Relaxed surfaces of ZrY3N4 (Pm-3m)

Miller indices refer to the conventional cell with roughly a = 4.8 Å. A slab's termination, or an adsorbate's site, needn't be the most stable one. Unless it was free, the lattice is the bulk crystal's, which may come from another functional.

A (100) slab with N2Y2 beyond the crystal's formula (N10Y8Zr2), relaxed in r2SCAN:
20
Lattice="4.8041 0 0 0 4.8041 0 0 0 24.9083" pbc="T T F"
N 2.402 2.402 7.649
Y 2.402 0 7.702
Y 0 2.402 7.702
N 0 0 7.864
N 2.402 0 10.015
N 0 2.402 10.015
Zr 0 0 10.058
Y 2.402 2.402 10.064
N 0 0 12.454
Y 2.402 0 12.454
Y 0 2.402 12.454
N 2.402 2.402 12.454
Y 2.402 2.402 14.844
Zr 0 0 14.85
N 2.402 0 14.893
N 0 2.402 14.893
N 0 0 17.044
Y 2.402 0 17.207
Y 0 2.402 17.207
N 2.402 2.402 17.26

A (100) slab with N2YZr beyond the crystal's formula (N10Y7Zr3), relaxed in r2SCAN:
20
Lattice="4.8041 0 0 0 4.8041 0 0 0 24.9083" pbc="T T F"
Y 2.402 2.402 7.645
N 2.402 0 7.69
N 0 2.402 7.69
Zr 0 0 7.853
N 0 0 9.948
N 2.402 2.402 10.001
Y 2.402 0 10.081
Y 0 2.402 10.081
Zr 0 0 12.454
N 2.402 0 12.454
N 0 2.402 12.454
Y 2.402 2.402 12.454
Y 2.402 0 14.828
Y 0 2.402 14.828
N 2.402 2.402 14.907
N 0 0 14.96
Zr 0 0 17.055
N 2.402 0 17.219
N 0 2.402 17.219
Y 2.402 2.402 17.264
